Relaxed point defects in Na2ZnH2Te (Pmmn)

Each is one defect in a periodic cell, named by the atoms that it adds and removes. Nearby atoms may have rearranged, and its site needn't be the most stable one. Unless it was free, the lattice is the bulk crystal's, which may come from another functional.

One Zn vacancy (H24Na24Te12Zn11), relaxed in r2SCAN+rVV10:
71
Lattice="0 9.1567 -6.1018 0 18.3135 0 12.4073 0 0" pbc="T T T"
Te 5.175 16.04 -5.924
Te 9.305 16.043 -5.93
Te 5.175 25.122 -5.924
Te 9.305 25.119 -5.93
Te 1.031 15.947 -5.791
Te 1.031 25.215 -5.79
Na 11.215 8.861 -4.557
Zn 9.312 11.425 -4.587
Na 11.214 13.989 -4.558
Na 3.276 8.82 -4.516
Na 7.24 8.857 -4.513
Zn 5.163 11.424 -4.542
Na 3.276 14.028 -4.516
Na 7.239 13.991 -4.513
Na 7.234 18.012 -4.469
Zn 1.037 20.581 -4.5
Zn 5.165 20.581 -4.522
Zn 9.301 20.581 -4.528
Na 7.234 23.151 -4.47
Na 3.102 18.004 -4.442
Na 11.37 18.007 -4.443
Na 3.102 23.158 -4.442
Na 11.37 23.155 -4.443
H 9.306 19.161 -3.759
H 9.306 22.001 -3.759
H 5.224 10.018 -3.712
H 9.271 10.025 -3.742
H 5.224 12.83 -3.713
H 9.271 12.823 -3.742
H 1.038 19.168 -3.719
H 5.155 19.167 -3.738
H 1.039 21.994 -3.719
H 5.155 21.995 -3.738
H 1.101 11.39 -3.538
H 0.593 11.396 -2.979
H 7.238 8.245 -2.364
H 7.238 14.604 -2.364
H 3.068 5.438 -2.298
H 7.234 5.409 -2.325
H 11.409 5.457 -2.313
H 2.969 8.261 -2.321
H 11.513 8.281 -2.333
H 2.968 14.586 -2.32
H 11.514 14.567 -2.333
H 3.067 17.409 -2.298
H 7.234 17.44 -2.325
H 11.409 17.391 -2.314
Na 9.319 4.215 -1.576
Zn 7.238 6.835 -1.574
Na 5.198 9.449 -1.578
Na 9.281 9.451 -1.593
Na 5.198 13.399 -1.578
Na 9.281 13.398 -1.592
Zn 7.239 16.014 -1.575
Na 9.32 18.634 -1.576
Na 1.028 4.188 -1.487
Na 5.1 4.193 -1.542
Zn 3.054 6.845 -1.504
Zn 11.421 6.862 -1.52
Zn 3.053 16.002 -1.504
Zn 11.421 15.986 -1.52
Na 1.028 18.66 -1.488
Na 5.1 18.655 -1.542
Na 1.046 9.36 -1.416
Na 1.046 13.487 -1.414
Te 7.216 2.267 -0.185
Te 11.338 2.268 -0.199
Te 3.097 11.424 -0.173
Te 7.232 11.424 -0.171
Te 11.381 11.424 -0.172
Te 3.047 2.267 -0.041
